Relaxed surfaces of Ru3Sb5In2 (I-43m)

Miller indices refer to the conventional cell with roughly a = 9.4 Å. A slab's termination, or an adsorbate's site, needn't be the most stable one. Unless it was free, the lattice is the bulk crystal's, which may come from another functional.

A (211) slab (12 In, 18 Ru and 30 Sb atoms), relaxed in r2SCAN+rVV10 with the first 24 atoms held:
60
Lattice="8.1051 0 0 0 13.2356 0 0 0 25.8824" pbc="T T F"
Sb 4.053 3.309 11.031
In 2.777 6.618 11.031
Sb 5.576 6.618 11.031
Sb 4.053 9.927 11.031
Sb 6.754 1.654 11.986
Sb 6.754 11.581 11.986
Ru 0.818 0 12.188
Sb 0.843 4.553 12.223
Sb 0.843 8.683 12.223
Ru 6.222 4.311 12.362
Ru 6.222 8.924 12.362
Sb 3.545 0 12.467
In 1.776 2.267 13.543
Ru 4.585 2.307 13.52
Ru 4.585 10.929 13.52
In 1.776 10.969 13.543
In 7.18 6.618 13.649
Ru 1.883 6.618 13.694
Sb 4.053 4.963 13.896
Sb 4.053 8.272 13.896
Sb 0.173 0 14.852
In 5.478 0 14.852
Sb 6.754 3.309 14.852
Sb 6.754 9.927 14.852
Sb 2.931 0 7.52
Sb 4.008 4.829 8.195
Sb 4.008 8.407 8.195
Sb 6.175 1.904 8.354
Sb 6.175 11.331 8.354
Ru 6.005 6.618 8.51
Ru 3.581 2.252 8.696
Sb 0.751 6.618 8.672
Ru 3.581 10.983 8.696
Ru 1.909 4.323 9.743
In 7.179 4.323 9.664
Ru 1.909 8.912 9.743
In 7.179 8.913 9.664
In 4.521 0 9.948
Ru 7.237 0 9.868
Sb 1.282 1.675 9.947
Sb 1.282 11.56 9.947
Sb 1.407 4.981 15.937
Sb 1.407 8.255 15.937
Ru 3.56 6.618 15.973
Sb 3.555 2.086 16.125
Ru 0.8 2.289 16.131
Ru 0.8 10.947 16.131
Sb 3.555 11.149 16.125
Sb 6.22 6.618 16.184
Ru 7.258 4.38 17.218
Ru 7.258 8.855 17.218
In 1.856 0 17.411
Ru 4.726 0 17.366
In 4.526 4.543 17.466
In 4.526 8.693 17.466
Sb 6.679 1.823 17.841
Sb 6.679 11.412 17.841
In 7.795 6.618 18.624
Sb 0.954 2.986 18.749
Sb 0.954 10.25 18.749

A (100) slab (12 In, 18 Ru and 30 Sb atoms), relaxed in r2SCAN+rVV10:
60
Lattice="9.359 0 0 0 9.359 0 0 0 28.4585" pbc="T T F"
Sb 4.679 0 7.187
Sb 1.531 1.561 8.035
Sb 7.828 7.798 8.035
In 7.838 1.531 8.076
In 1.521 7.828 8.076
Ru 4.679 4.679 8.65
Sb 2.109 4.678 9.126
Sb 7.25 4.681 9.126
Sb 4.679 2.166 9.19
Sb 4.68 7.193 9.19
Ru 3.23 0.002 9.598
Ru 9.341 3.218 9.612
Ru 0.018 6.141 9.612
Ru 6.129 9.357 9.598
Ru 4.679 4.679 11.021
Sb 7.877 1.47 11.072
In 1.609 1.611 11.125
In 7.75 7.748 11.125
Sb 1.482 7.889 11.072
Sb 4.679 0 11.885
Sb 0 4.679 11.878
In 6.259 3.099 12.643
In 3.1 6.26 12.643
Ru 0 0 12.814
Sb 3.242 3.242 12.76
Sb 6.117 6.117 12.76
Sb 2.348 0 14.229
Sb 7.011 0 14.229
Ru 4.679 1.416 14.229
Sb 0 2.353 14.229
Ru 1.419 4.679 14.229
Ru 7.94 4.679 14.229
Sb 0 7.006 14.229
Ru 4.679 7.943 14.229
Ru 0 0 15.644
Sb 6.117 3.242 15.698
Sb 3.242 6.117 15.698
In 3.1 3.099 15.816
In 6.259 6.26 15.816
Sb 4.679 0 16.573
Sb 0 4.679 16.581
In 7.75 1.611 17.333
In 1.609 7.748 17.333
Sb 1.482 1.47 17.386
Ru 4.679 4.679 17.438
Sb 7.877 7.889 17.386
Ru 0.018 3.218 18.846
Ru 9.341 6.141 18.846
Ru 6.129 0.002 18.86
Ru 3.23 9.357 18.86
Sb 4.68 2.166 19.269
Sb 2.109 4.681 19.332
Sb 7.25 4.678 19.332
Sb 4.679 7.193 19.269
Ru 4.679 4.679 19.809
In 1.521 1.531 20.383
Sb 7.828 1.561 20.424
Sb 1.531 7.798 20.424
In 7.838 7.828 20.383
Sb 4.679 0 21.272

A (211) slab (12 In, 18 Ru and 30 Sb atoms), relaxed in r2SCAN+rVV10 with the first 20 atoms held:
60
Lattice="8.1051 0 0 0 13.2356 0 0 0 24.9272" pbc="T T F"
Sb 4.053 3.309 11.031
In 2.777 6.618 11.031
Sb 5.576 6.618 11.031
Sb 4.053 9.927 11.031
Sb 6.754 1.654 11.986
Sb 6.754 11.581 11.986
Ru 0.818 0 12.188
Sb 0.843 4.553 12.223
Sb 0.843 8.683 12.223
Ru 6.222 4.311 12.362
Ru 6.222 8.924 12.362
Sb 3.545 0 12.467
In 1.776 2.267 13.543
Ru 4.585 2.307 13.52
Ru 4.585 10.929 13.52
In 1.776 10.969 13.543
In 7.18 6.618 13.649
Ru 1.883 6.618 13.694
Sb 4.053 4.963 13.896
Sb 4.053 8.272 13.896
In 0.067 0 7.232
Sb 1.759 3.661 7.152
Sb 1.759 9.574 7.152
Sb 3.037 0 7.279
Sb 4.104 4.834 8.095
Sb 4.104 8.402 8.095
Sb 6.178 1.965 8.23
Sb 6.178 11.27 8.23
Ru 6.086 6.618 8.544
Ru 3.542 2.215 8.645
Sb 0.676 6.618 8.589
Ru 3.542 11.021 8.645
In 7.187 4.286 9.637
In 7.187 8.95 9.637
Ru 1.91 4.316 9.754
Ru 1.91 8.92 9.754
In 4.538 0 9.896
Ru 7.266 0 9.915
Sb 1.319 1.662 10.016
Sb 1.319 11.573 10.016
Sb 0.234 0 14.833
In 5.539 0 14.763
Sb 6.757 3.289 14.769
Sb 6.757 9.947 14.769
Sb 1.396 4.978 15.975
Ru 3.598 6.618 15.978
Sb 1.396 8.258 15.975
Sb 3.507 1.935 16.093
Ru 0.806 2.279 16.088
Ru 0.806 10.957 16.088
Sb 3.507 11.301 16.093
Sb 6.24 6.618 16.857
Ru 7.165 4.254 17.052
Ru 7.165 8.981 17.052
In 4.458 4.374 17.244
In 4.458 8.862 17.244
Ru 4.891 0 17.351
In 1.602 0 17.556
Sb 6.798 1.768 17.685
Sb 6.798 11.468 17.685

A (110) slab (8 In, 12 Ru and 20 Sb atoms), relaxed in r2SCAN+rVV10 with the first 14 atoms held:
40
Lattice="8.1051 0 0 -2.7017 7.6416 0 0 0 27.245" pbc="T T F"
Ru 0.818 1.157 11.763
Sb 3.545 1.436 11.763
Sb 0.173 3.821 11.763
In 5.478 3.821 11.763
In 1.776 6.439 11.763
Ru 4.585 6.484 11.763
Sb 6.754 0.955 13.417
Sb -1.351 6.686 13.417
Sb 3.545 5.013 13.828
In 1.776 2.512 14.03
Ru 4.585 2.489 14.069
Ru 0.818 5.152 14.069
Sb 4.053 0 15.072
Sb -1.351 3.821 15.072
Sb 0.761 1.077 7.081
In 4.486 6.345 7.467
Ru 6.341 1.237 7.7
Ru -0.947 6.391 7.7
Sb 6.73 3.83 8.304
Sb 1.367 7.621 8.304
In 1.762 2.491 9.388
Ru 4.648 2.443 9.547
Ru 0.753 5.197 9.547
Sb 3.474 4.913 9.729
Sb 6.77 0.955 10.179
Sb -1.356 6.701 10.179
Ru 6.212 1.322 16.084
Ru -0.825 6.297 16.084
In 4.489 6.349 16.085
Sb 0.819 1.158 16.271
Sb 4.08 2.869 16.734
Sb 1.345 4.803 16.734
Ru 1.884 2.664 18.196
Ru 3.545 5.013 18.242
In 2.745 0.111 18.405
In -0.811 2.625 18.405
Sb 6.166 5.351 18.45
Sb 2.99 7.597 18.45
Sb 3.805 3.005 20.065
Sb 1.565 4.589 20.065

A (111) slab (16 In, 24 Ru and 40 Sb atoms), relaxed in r2SCAN+rVV10 with the first 32 atoms held:
80
Lattice="13.2356 0 0 6.6178 11.4624 0 0 0 25.1291" pbc="T T F"
Sb 11.581 4.776 11.09
Sb 14.89 4.776 11.09
Sb 9.927 7.642 11.09
Sb 16.544 7.642 11.09
Sb 11.581 10.507 11.09
Sb 14.89 10.507 11.09
In 4.351 2.512 11.515
In 8.885 2.512 11.515
In 6.618 6.439 11.515
Ru 13.236 2.663 11.622
Ru 8.924 10.131 11.622
Ru 17.547 10.131 11.622
In 0 0 12.516
Sb 13.236 7.642 12.613
Sb 6.618 1.436 13.284
Sb 4.553 5.013 13.284
Sb 8.683 5.013 13.284
Ru 13.236 4.978 13.259
Ru 10.929 8.973 13.259
Ru 15.542 8.973 13.259
Sb 3.309 0 13.792
Sb 9.927 0 13.792
Sb 1.654 2.866 13.792
Sb 11.581 2.866 13.792
Sb 4.963 8.597 13.792
Sb 8.272 8.597 13.792
In 10.969 6.333 14.217
In 15.503 6.333 14.217
In 13.236 10.259 14.217
Ru 4.311 2.489 14.324
Ru 8.924 2.489 14.324
Ru 6.618 6.484 14.324
Sb 0 0 7.449
Sb 13.236 5.475 7.733
Sb 11.359 8.725 7.733
Sb 15.112 8.725 7.733
Ru 2.346 1.355 8.096
Ru 10.889 1.355 8.096
Ru 6.618 8.753 8.096
Sb 4.937 0.799 8.42
Sb 8.299 0.799 8.42
Sb 3.16 3.876 8.42
Sb 10.075 3.876 8.42
Sb 4.841 6.788 8.42
Sb 8.394 6.788 8.42
In 13.236 2.742 8.759
In 8.992 10.092 8.759
In 17.479 10.092 8.759
Ru 11.004 6.353 8.977
Ru 15.468 6.353 8.977
Ru 13.236 10.219 8.977
Sb 6.618 3.821 9.694
In 13.236 7.642 9.855
Ru 6.618 1.137 10.553
Sb 2.04 1.178 10.632
Sb 11.196 1.178 10.632
Ru 4.293 5.163 10.553
Ru 8.942 5.163 10.553
Sb 6.618 9.107 10.632
Sb 0 0 15.25
In 6.618 3.821 15.272
Ru 2.253 1.3 15.894
Ru 10.983 1.3 15.894
Ru 6.618 8.861 15.894
Sb 13.236 5.265 16.07
Sb 11.178 8.83 16.07
Sb 15.294 8.83 16.07
Sb 4.814 0.87 16.483
Sb 8.422 0.87 16.483
Sb 3.16 3.734 16.483
Sb 10.075 3.734 16.483
Sb 4.964 6.858 16.483
Sb 8.271 6.858 16.483
Ru 10.812 6.242 16.826
Ru 15.659 6.242 16.826
Ru 13.236 10.44 16.826
In 13.236 2.409 16.978
In 8.704 10.258 16.978
In 17.767 10.258 16.978
In 13.236 7.642 17.915

A (321) slab (20 In, 30 Ru and 50 Sb atoms), relaxed in r2SCAN+rVV10 with the first 43 atoms held:
100
Lattice="8.1051 0 0 -2.7017 20.2177 0 0 0 27.8668" pbc="T T F"
Ru -0.818 9.54 11.409
In 4.478 9.574 11.439
Sb 3.545 16.52 11.432
Ru 0.818 16.257 11.523
Sb 6.246 0.358 12.213
In 4.478 14.027 12.296
Ru -0.818 14.07 12.281
Ru 3.52 0.569 12.395
Sb 4.053 3.249 12.528
Sb 1.351 8.304 12.528
Ru 6.222 4.836 13.039
Sb 4.053 6.499 13.153
In 0.075 11.553 13.153
Sb 2.874 11.553 13.153
Sb -1.351 16.607 13.153
In 1.776 18.279 13.222
Sb 0.843 4.783 13.313
Ru 4.585 18.27 13.267
Sb 1.351 14.802 13.778
Sb -1.351 19.857 13.778
Ru 1.883 2.319 13.911
In 7.18 2.353 13.94
Sb 6.246 9.3 13.933
Ru 3.52 9.036 14.025
Sb 6.246 13.355 14.714
Ru 1.883 6.849 14.782
In 7.18 6.806 14.797
Ru 3.52 13.566 14.896
Sb 4.053 1.083 15.029
Sb 4.053 16.246 15.029
Ru -1.883 17.833 15.54
In 2.777 4.332 15.654
Sb 5.576 4.332 15.654
Sb 1.351 9.387 15.654
In 4.478 11.058 15.723
Sb 4.053 19.496 15.654
Ru -0.818 11.05 15.768
Sb 0.843 17.78 15.814
Sb 4.053 7.582 16.279
Sb 1.351 12.636 16.279
Sb 0.843 2.079 16.435
Ru 1.883 15.316 16.412
In -0.926 15.351 16.442
Sb 0.683 14.582 7.098
Sb -1.389 17.547 7.58
Ru -1.818 14.977 7.667
Sb 3.993 11.251 8.092
In -1.049 12.366 8.087
Sb 1.327 0.847 8.232
Ru 0.6 19.248 8.211
Sb 0.328 5.69 8.368
Ru 1.696 12.574 8.37
Sb 3.421 19.209 8.367
Sb 3.946 14.155 8.593
Sb -1.078 9.167 8.763
In 1.734 16.737 8.836
Sb 3.501 3.719 8.909
Ru 4.584 16.794 8.986
Ru 0.905 3.28 9.206
Sb 3.511 7.487 9.631
In 4.468 1.081 9.747
Ru 7.318 1.055 9.828
Sb 1.346 10.41 9.903
Ru 0.87 7.707 9.955
Sb -1.343 15.524 10.086
Sb 6.699 3.617 10.509
Ru 3.48 12.106 10.562
In 5.454 18.785 10.637
Sb 1.338 13.734 10.658
Sb 0.168 18.761 10.699
In 1.831 5.284 10.836
Ru 4.551 5.293 10.769
Sb 6.198 11.985 10.82
Sb 6.718 6.859 11.221
Sb 1.367 1.787 11.306
Ru 6.202 1.854 16.453
Ru 1.874 19.834 17.149
Sb 0.85 6.138 17.302
Ru 6.207 6.336 17.341
Sb 4.003 14.138 17.512
In -0.838 19.69 17.497
Sb 6.843 9.01 17.666
Ru 0.914 10.629 17.997
Ru 2.023 3.859 18.11
Sb 3.974 2.008 18.239
In 7.266 3.833 18.197
Sb 3.557 10.602 18.219
Sb -1.216 12.179 18.248
In 2.678 17.48 18.231
Sb 5.676 17.283 18.264
Ru 4.581 8.209 18.798
Ru -1.905 14.656 18.808
Sb 6.375 0.749 18.93
Sb 3.98 5.573 18.934
Sb 0.757 15.292 19.012
In 1.854 8.294 19.072
Ru 4.685 12.642 19.553
In 1.923 12.616 19.708
Sb 6.359 6.511 20.052
In 5.1 10.138 20.632
